Relaxed structures from a DFT study of the Al vacancy on Al-terminated CsCl-type OsAl(100)

They can include metastable forms and reference structures, such as a clean host or a free molecule. Learned potentials proposed many of the starting structures, and made any amorphous part.

A slab (Al63Os48), relaxed in r2SCAN with the first 48 atoms held:
111
Lattice="11.9907 0 0 0 11.9907 0 0 0 24" pbc="T T F"
Al 0 0 6.5
Al 2.998 0 6.5
Al 5.995 0 6.5
Al 8.993 0 6.5
Al 0 2.998 6.5
Al 2.998 2.998 6.5
Al 5.995 2.998 6.5
Al 8.993 2.998 6.5
Al 0 5.995 6.5
Al 2.998 5.995 6.5
Al 5.995 5.995 6.5
Al 8.993 5.995 6.5
Al 0 8.993 6.5
Al 2.998 8.993 6.5
Al 5.995 8.993 6.5
Al 8.993 8.993 6.5
Os 1.499 1.499 7.999
Os 4.497 1.499 7.999
Os 7.494 1.499 7.999
Os 10.492 1.499 7.999
Os 1.499 4.497 7.999
Os 4.497 4.497 7.999
Os 7.494 4.497 7.999
Os 10.492 4.497 7.999
Os 1.499 7.494 7.999
Os 4.497 7.494 7.999
Os 7.494 7.494 7.999
Os 10.492 7.494 7.999
Os 1.499 10.492 7.999
Os 4.497 10.492 7.999
Os 7.494 10.492 7.999
Os 10.492 10.492 7.999
Al 0 0 9.498
Al 2.998 0 9.498
Al 5.995 0 9.498
Al 8.993 0 9.498
Al 0 2.998 9.498
Al 2.998 2.998 9.498
Al 5.995 2.998 9.498
Al 8.993 2.998 9.498
Al 0 5.995 9.498
Al 2.998 5.995 9.498
Al 5.995 5.995 9.498
Al 8.993 5.995 9.498
Al 0 8.993 9.498
Al 2.998 8.993 9.498
Al 5.995 8.993 9.498
Al 8.993 8.993 9.498
Os 1.508 1.508 10.989
Os 4.5 1.506 10.995
Os 7.491 1.506 10.995
Os 10.483 1.508 10.989
Os 1.506 4.499 10.995
Os 4.497 4.497 11.005
Os 7.493 4.497 11.005
Os 10.484 4.5 10.995
Os 1.506 7.491 10.995
Os 4.498 7.493 11.005
Os 7.493 7.493 11.005
Os 10.484 7.491 10.995
Os 1.508 10.483 10.989
Os 4.5 10.484 10.995
Os 7.491 10.484 10.995
Os 10.483 10.483 10.989
Al 0 0 12.414
Al 3.021 0 12.461
Al 5.995 0 12.475
Al 8.97 0 12.461
Al 0 3.021 12.461
Al 2.986 2.985 12.498
Al 5.995 3.005 12.494
Al 9.005 2.986 12.497
Al 0 5.995 12.475
Al 3.006 5.995 12.494
Al 5.995 5.995 12.511
Al 8.985 5.995 12.494
Al 0 8.969 12.461
Al 2.986 9.005 12.498
Al 5.995 8.985 12.494
Al 9.005 9.005 12.498
Os 1.43 1.429 13.982
Os 10.561 1.429 13.981
Os 4.492 1.49 14.031
Os 7.498 1.49 14.03
Os 1.49 4.492 14.031
Os 10.5 4.492 14.031
Os 1.491 7.498 14.031
Os 10.5 7.498 14.031
Os 4.492 10.5 14.031
Os 7.498 10.5 14.031
Os 1.429 10.561 13.981
Os 10.562 10.562 13.982
Os 4.482 4.481 14.058
Os 7.509 4.481 14.058
Os 4.482 7.509 14.059
Os 7.51 7.509 14.058
Al 2.958 0 15.302
Al 5.995 0 15.306
Al 9.032 0 15.302
Al 2.932 2.931 15.275
Al 9.059 2.932 15.274
Al 0 2.958 15.302
Al 5.995 2.987 15.307
Al 0 5.995 15.306
Al 2.988 5.995 15.307
Al 5.995 5.995 15.3
Al 9.003 5.995 15.307
Al 0 9.032 15.302
Al 5.995 9.003 15.307
Al 2.932 9.059 15.275
Al 9.059 9.059 15.274
